Relaxed crystal structures

Pt3GeSe5 (R-3m), relaxed in r2SCAN+rVV10:
{"group": "R-3m", "cell": {"a": 3.804, "c": 88.36}, "sites": [["Pt", "6c", 0, 0, 0.0279], ["Pt", "6c", 0, 0, 0.4156], ["Pt", "6c", 0, 0, 0.4716], ["Ge", "6c", 0, 0, 0.2626], ["Se", "6c", 0, 0, 0.0976], ["Se", "6c", 0, 0, 0.1525], ["Se", "6c", 0, 0, 0.2093], ["Se", "6c", 0, 0, 0.2914], ["Se", "6c", 0, 0, 0.3466]]}

Pt3GeSe5 (Cm), relaxed in r2SCAN+rVV10:
{"group": "Cm", "cell": {"a": 16.142, "b": 3.752, "c": 6.125, "beta": 95.03}, "sites": [["Pt", "2a", 0, 0, 0], ["Pt", "2a", 0.1465, 0.5, 0.5386], ["Pt", "2a", 0.8419, 0.5, 0.4241], ["Ge", "2a", 0.063, 0, 0.3824], ["Se", "2a", 0.9325, 0, 0.5815], ["Se", "2a", 0.0926, 0.5, 0.9051], ["Se", "2a", 0.9063, 0.5, 0.0707], ["Se", "2a", 0.2425, 0, 0.7191], ["Se", "2a", 0.7505, 0, 0.2607]]}

Pt3GeSe5 (P-1), relaxed in r2SCAN+rVV10:
{"group": "P-1", "cell": {"a": 8.268, "b": 7.52, "c": 6.129, "alpha": 90.05, "beta": 95.15, "gamma": 77}, "sites": [["Pt", "2i", 0.0088, 0.2472, 0.0143], ["Pt", "2i", 0.3049, 0.9249, 0.5565], ["Pt", "2i", 0.3031, 0.422, 0.5564], ["Ge", "2i", 0.1333, 0.2154, 0.3962], ["Se", "2i", 0.128, 0.7177, 0.4035], ["Se", "2i", 0.1866, 0.9499, 0.9157], ["Se", "2i", 0.1843, 0.4577, 0.9152], ["Se", "2i", 0.5003, 0.6261, 0.7387], ["Se", "2i", 0.4833, 0.1304, 0.7197]]}

Pt3GeSe5 (Cm), relaxed in r2SCAN+rVV10:
{"group": "Cm", "cell": {"a": 18.803, "b": 3.758, "c": 5.109, "beta": 86.83}, "sites": [["Pt", "2a", 0, 0, 0], ["Pt", "2a", 0.1573, 0.5, 0.4875], ["Pt", "2a", 0.8345, 0.5, 0.4759], ["Ge", "2a", 0.0403, 0.5, 0.2789], ["Se", "2a", 0.9567, 0.5, 0.6826], ["Se", "2a", 0.1198, 0, 0.7854], ["Se", "2a", 0.8772, 0, 0.1856], ["Se", "2a", 0.2191, 0, 0.2382], ["Se", "2a", 0.7759, 0, 0.7315]]}

Pt3GeSe5 (Pnma), relaxed in r2SCAN+rVV10:
{"group": "Pnma", "cell": {"a": 38.359, "b": 3.746, "c": 5.058}, "sites": [["Pt", "4c", 0.0423, 0.25, 0.0047], ["Pt", "4c", 0.1268, 0.75, 0.0126], ["Pt", "4c", 0.2132, 0.25, 0.1037], ["Ge", "4c", 0.2305, 0.75, 0.3853], ["Se", "4c", 0.0147, 0.75, 0.746], ["Se", "4c", 0.0994, 0.25, 0.7546], ["Se", "4c", 0.1892, 0.75, 0.7949], ["Se", "4c", 0.0703, 0.75, 0.2561], ["Se", "4c", 0.1518, 0.25, 0.2845]]}

Pt3GeSe5 (Pm), relaxed in r2SCAN+rVV10:
{"group": "Pm", "cell": {"a": 76.365, "b": 3.754, "c": 5.02, "beta": 89.82}, "sites": [["Pt", "1a", 0, 0, 0], ["Se", "1b", 0.988, 0.5, 0.6923], ["Ge", "1b", 0.0091, 0.5, 0.281], ["Pt", "1b", 0.0378, 0.5, 0.5009], ["Ge", "1a", 0.0284, 0, 0.786], ["Se", "1a", 0.0481, 0, 0.1786], ["Pt", "1a", 0.0792, 0, -0.0018], ["Se", "1b", 0.0689, 0.5, 0.6772], ["Ge", "1b", 0.0887, 0.5, 0.283], ["Pt", "1b", 0.1174, 0.5, 0.4961], ["Ge", "1a", 0.1079, 0, 0.7817], ["Se", "1a", 0.1276, 0, 0.1743], ["Pt", "1a", 0.1587, 0, -0.0059], ["Se", "1b", 0.1485, 0.5, 0.6735], ["Ge", "1b", 0.1682, 0.5, 0.2789], ["Pt", "1b", 0.197, 0.5, 0.492], ["Ge", "1a", 0.1874, 0, 0.7773], ["Se", "1a", 0.2072, 0, 0.1702], ["Pt", "1a", 0.2383, 0, -0.009], ["Se", "1b", 0.2281, 0.5, 0.67], ["Ge", "1b", 0.2478, 0.5, 0.2756], ["Pt", "1b", 0.2766, 0.5, 0.4905], ["Ge", "1a", 0.2669, 0, 0.7753], ["Se", "1a", 0.2874, 0, 0.1656], ["Pt", "1a", 0.3177, 0, -0.052], ["Se", "1b", 0.3073, 0.5, 0.6614], ["Se", "1b", 0.3325, 0.5, 0.1975], ["Pt", "1b", 0.3606, 0.5, -0.067], ["Se", "1a", 0.346, 0, 0.6903], ["Se", "1a", 0.3749, 0, 0.1859], ["Pt", "1a", 0.4033, 0, -0.0705], ["Se", "1b", 0.3893, 0.5, 0.6721], ["Se", "1b", 0.4175, 0.5, 0.184], ["Pt", "1b", 0.4459, 0.5, -0.0727], ["Se", "1a", 0.4317, 0, 0.6741], ["Se", "1a", 0.4601, 0, 0.1817], ["Pt", "1a", 0.4885, 0, -0.0751], ["Se", "1b", 0.4743, 0.5, 0.6704], ["Se", "1b", 0.5027, 0.5, 0.1792], ["Pt", "1b", 0.531, 0.5, 0.9229], ["Se", "1a", 0.5168, 0, 0.6686], ["Se", "1a", 0.5452, 0, 0.1773], ["Pt", "1a", 0.5736, 0, 0.9208], ["Se", "1b", 0.5594, 0.5, 0.6665], ["Se", "1b", 0.5878, 0.5, 0.1752], ["Pt", "1b", 0.6162, 0.5, 0.9187], ["Se", "1a", 0.602, 0, 0.6643], ["Se", "1a", 0.6304, 0, 0.173], ["Pt", "1a", 0.6587, 0, 0.9165], ["Se", "1b", 0.6445, 0.5, 0.6622], ["Se", "1b", 0.6729, 0.5, 0.1708], ["Pt", "1b", 0.7013, 0.5, 0.9144], ["Se", "1a", 0.6871, 0, 0.66], ["Se", "1a", 0.7155, 0, 0.1687], ["Pt", "1a", 0.7439, 0, 0.9123], ["Se", "1b", 0.7297, 0.5, 0.6579], ["Se", "1b", 0.7581, 0.5, 0.1667], ["Pt", "1b", 0.7864, 0.5, 0.9103], ["Se", "1a", 0.7722, 0, 0.6559], ["Se", "1a", 0.8006, 0, 0.1648], ["Pt", "1a", 0.829, 0, 0.9086], ["Se", "1b", 0.8148, 0.5, 0.6539], ["Se", "1b", 0.8432, 0.5, 0.1626], ["Pt", "1b", 0.8716, 0.5, 0.9076], ["Se", "1a", 0.8574, 0, 0.6526], ["Se", "1a", 0.8856, 0, 0.1644], ["Pt", "1a", 0.9141, 0, 0.9104], ["Se", "1b", 0.9001, 0.5, 0.6531], ["Se", "1b", 0.9282, 0.5, 0.1614], ["Pt", "1b", 0.9565, 0.5, 0.9146], ["Se", "1a", 0.9428, 0, 0.6557], ["Se", "1a", 0.9692, 0, 0.1868]]}

Pt3GeSe5 (Pnma), relaxed in r2SCAN+rVV10:
{"group": "Pnma", "cell": {"a": 33.483, "b": 3.755, "c": 6.154}, "sites": [["Pt", "4c", 0.0442, 0.25, 0.9046], ["Pt", "4c", 0.1333, 0.75, 0.7151], ["Pt", "4c", 0.2182, 0.25, 0.4575], ["Ge", "4c", 0.2573, 0.75, 0.5881], ["Se", "4c", 0.1689, 0.75, 0.3574], ["Se", "4c", 0.1802, 0.25, 0.8232], ["Se", "4c", 0.0896, 0.25, 0.5848], ["Se", "4c", 0.0875, 0.75, 0.0435], ["Se", "4c", 0.0005, 0.75, 0.7688]]}

Pt3GeSe5 (P21/m), relaxed in r2SCAN+rVV10:
{"group": "P2_1/m", "cell": {"a": 6.6, "b": 3.814, "c": 14.872, "beta": 98.43}, "sites": [["Pt", "2e", 0.6282, 0.25, 0.1599], ["Pt", "2e", 0.1294, 0.75, 0.1601], ["Pt", "2e", 0.7504, 0.25, 0.5008], ["Ge", "2e", 0.2699, 0.25, 0.0895], ["Se", "2e", 0.7721, 0.75, 0.0803], ["Se", "2e", -0.0011, 0.25, 0.2562], ["Se", "2e", 0.4867, 0.75, 0.2436], ["Se", "2e", 0.3898, 0.25, 0.4147], ["Se", "2e", 0.8873, 0.75, 0.4146]]}

PtGeSe (Pmn21), relaxed in r2SCAN+rVV10:
{"group": "Pmn2_1", "cell": {"a": 3.788, "b": 6.102, "c": 4.915}, "sites": [["Pt", "2a", 0, 0.7596, 0], ["Ge", "2a", 0, 0.1202, 0.7848], ["Se", "2a", 0, 0.3692, 0.1814]]}

Pt3GeSe5 (Cm), relaxed in r2SCAN+rVV10:
{"group": "Cm", "cell": {"a": 133.288, "b": 3.754, "c": 5.031, "beta": 90.49}, "sites": [["Pt", "2a", 0, 0, 0], ["Se", "2a", 0.9911, 0.5, 0.7585], ["Se", "2a", 0.0053, 0.5, 0.2913], ["Pt", "2a", 0.0222, 0.5, 0.4813], ["Ge", "2a", 0.0164, 0, 0.7675], ["Se", "2a", 0.0279, 0, 0.1597], ["Pt", "2a", 0.0455, 0, 0.979], ["Se", "2a", 0.0397, 0.5, 0.6569], ["Ge", "2a", 0.0511, 0.5, 0.2633], ["Pt", "2a", 0.0674, 0.5, 0.4852], ["Ge", "2a", 0.0621, 0, 0.7694], ["Se", "2a", 0.0733, 0, 0.1653], ["Pt", "2a", 0.0911, 0, 0.9901], ["Se", "2a", 0.0853, 0.5, 0.6672], ["Ge", "2a", 0.0966, 0.5, 0.2759], ["Pt", "2a", 0.113, 0.5, 0.4954], ["Ge", "2a", 0.1076, 0, 0.779], ["Se", "2a", 0.1188, 0, 0.1755], ["Pt", "2a", 0.1367, 0, 1.0016], ["Se", "2a", 0.1308, 0.5, 0.6784], ["Ge", "2a", 0.1421, 0.5, 0.2874], ["Pt", "2a", 0.1586, 0.5, 0.508], ["Ge", "2a", 0.1531, 0, 0.791], ["Se", "2a", 0.1648, 0, 0.1851], ["Pt", "2a", 0.1821, 0, 0.9727], ["Se", "2a", 0.1762, 0.5, 0.6847], ["Se", "2a", 0.1906, 0.5, 0.2242], ["Pt", "2a", 0.2067, 0.5, 0.9649], ["Se", "2a", 0.1983, 0, 0.7201], ["Se", "2a", 0.2149, 0, 0.22], ["Pt", "2a", 0.2311, 0, 0.9691], ["Se", "2a", 0.2231, 0.5, 0.7096], ["Se", "2a", 0.2393, 0.5, 0.2258], ["Pt", "2a", 0.2555, 0.5, 0.9747], ["Se", "2a", 0.2474, 0, 0.7194], ["Se", "2a", 0.2637, 0, 0.2311], ["Pt", "2a", 0.2799, 0, 0.9799], ["Se", "2a", 0.2718, 0.5, 0.7233], ["Se", "2a", 0.288, 0.5, 0.2363], ["Pt", "2a", 0.3043, 0.5, 0.9855], ["Se", "2a", 0.2962, 0, 0.7291], ["Se", "2a", 0.3124, 0, 0.242], ["Pt", "2a", 0.3287, 0, 0.991], ["Se", "2a", 0.3206, 0.5, 0.7346], ["Se", "2a", 0.3368, 0.5, 0.2474], ["Pt", "2a", 0.3531, 0.5, 0.9963], ["Se", "2a", 0.3449, 0, 0.7399], ["Se", "2a", 0.3612, 0, 0.2527], ["Pt", "2a", 0.3774, 0, 1.0016], ["Se", "2a", 0.3693, 0.5, 0.7452], ["Se", "2a", 0.3856, 0.5, 0.258], ["Pt", "2a", 0.4018, 0.5, 1.0069], ["Se", "2a", 0.3937, 0, 0.7506], ["Se", "2a", 0.4099, 0, 0.2634], ["Pt", "2a", 0.4262, 0, 1.0122], ["Se", "2a", 0.4181, 0.5, 0.7558], ["Se", "2a", 0.4343, 0.5, 0.2681], ["Pt", "2a", 0.4506, 0.5, 1.0167], ["Se", "2a", 0.4425, 0, 0.7605], ["Se", "2a", 0.4587, 0, 0.2736], ["Pt", "2a", 0.4751, 0, 1.0186], ["Se", "2a", 0.4668, 0.5, 0.7644], ["Se", "2a", 0.4831, 0.5, 0.2712]]}

Pt3GeSe5 (Cm), relaxed in r2SCAN+rVV10:
{"group": "Cm", "cell": {"a": 117.475, "b": 3.734, "c": 6.11, "beta": 91.97}, "sites": [["Pt", "2a", 0, 0, 0], ["Ge", "2a", 0.0082, 0, 0.374], ["Se", "2a", 0.9904, 0, 0.5924], ["Pt", "2a", 0.0201, 0.5, 0.5048], ["Ge", "2a", 0.0296, 0.5, 0.1558], ["Se", "2a", 0.0127, 0.5, 0.8888], ["Pt", "2a", 0.0414, 0, 0.0403], ["Ge", "2a", 0.0506, 0, 0.4062], ["Se", "2a", 0.0338, 0, 0.6444], ["Pt", "2a", 0.0626, 0.5, 0.5353], ["Ge", "2a", 0.0717, 0.5, 0.1819], ["Se", "2a", 0.055, 0.5, 0.9209], ["Pt", "2a", 0.0837, 0, 0.0687], ["Ge", "2a", 0.0928, 0, 0.4339], ["Se", "2a", 0.0762, 0, 0.6731], ["Pt", "2a", 0.1048, 0.5, 0.5631], ["Ge", "2a", 0.114, 0.5, 0.2098], ["Se", "2a", 0.0973, 0.5, 0.9497], ["Pt", "2a", 0.126, 0, 0.092], ["Ge", "2a", 0.1351, 0, 0.4625], ["Se", "2a", 0.1183, 0, 0.6999], ["Pt", "2a", 0.147, 0.5, 0.6011], ["Se", "2a", 0.1394, 0.5, -0.0268], ["Se", "2a", 0.1597, 0.5, 0.2812], ["Pt", "2a", 0.1724, 0, 0.4192], ["Se", "2a", 0.1607, 0, 0.751], ["Se", "2a", 0.185, 0, 0.0948], ["Pt", "2a", 0.1976, 0.5, 0.2391], ["Se", "2a", 0.185, 0.5, 0.5593], ["Se", "2a", 0.2105, 0.5, 0.9196], ["Pt", "2a", 0.2229, 0, 0.0673], ["Se", "2a", 0.21, 0, 0.3851], ["Se", "2a", 0.236, 0, 0.7515], ["Pt", "2a", 0.2483, 0.5, 0.9012], ["Se", "2a", 0.2352, 0.5, 0.2161], ["Se", "2a", 0.2615, 0.5, 0.5868], ["Pt", "2a", 0.2738, 0, 0.7373], ["Se", "2a", 0.2606, 0, 0.0514], ["Se", "2a", 0.287, 0, 0.4234], ["Pt", "2a", 0.2992, 0.5, 0.5743], ["Se", "2a", 0.2861, 0.5, 0.888], ["Se", "2a", 0.3125, 0.5, 0.2605], ["Pt", "2a", 0.3247, 0, 0.4114], ["Se", "2a", 0.3115, 0, 0.7251], ["Se", "2a", 0.3379, 0, 0.0976], ["Pt", "2a", 0.3502, 0.5, 0.2484], ["Se", "2a", 0.337, 0.5, 0.5622], ["Se", "2a", 0.3634, 0.5, 0.9344], ["Pt", "2a", 0.3757, 0, 0.0852], ["Se", "2a", 0.3625, 0, 0.399], ["Se", "2a", 0.3889, 0, 0.771], ["Pt", "2a", 0.4011, 0.5, 0.9214], ["Se", "2a", 0.388, 0.5, 0.2356], ["Se", "2a", 0.4143, 0.5, 0.6071], ["Pt", "2a", 0.4266, 0, 0.7573], ["Se", "2a", 0.4134, 0, 0.0717], ["Se", "2a", 0.4397, 0, 0.4411], ["Pt", "2a", 0.452, 0.5, 0.5918], ["Se", "2a", 0.439, 0.5, 0.9063], ["Se", "2a", 0.4654, 0.5, 0.2835], ["Pt", "2a", 0.4779, 0, 0.4383], ["Se", "2a", 0.4641, 0, 0.7461], ["Se", "2a", 0.4869, 0, 0.0787]]}

Pt3GeSe5 (Pnma), relaxed in r2SCAN+rVV10:
{"group": "Pnma", "cell": {"a": 76.175, "b": 3.751, "c": 5.038}, "sites": [["Pt", "4c", 0.0213, 0.25, -0.0002], ["Pt", "4c", 0.1068, 0.25, -0.0012], ["Pt", "4c", 0.191, 0.25, 0.4446], ["Pt", "4c", 0.2707, 0.25, 0.446], ["Pt", "4c", 0.3502, 0.25, 0.4856], ["Pt", "4c", 0.436, 0.25, 0.4998], ["Ge", "4c", 0.2198, 0.25, 0.6615], ["Ge", "4c", 0.2994, 0.25, 0.6602], ["Se", "4c", 0.0498, 0.25, 0.7452], ["Se", "4c", 0.078, 0.25, 0.2574], ["Se", "4c", 0.135, 0.25, 0.7361], ["Se", "4c", 0.1602, 0.25, 0.2723], ["Se", "4c", 0.2395, 0.25, 0.2681], ["Se", "4c", 0.3199, 0.25, 0.2692], ["Se", "4c", 0.3786, 0.25, 0.7416], ["Se", "4c", 0.4076, 0.25, 0.2455], ["Se", "4c", 0.4645, 0.25, 0.753], ["Se", "4c", 0.4929, 0.25, 0.2451]]}
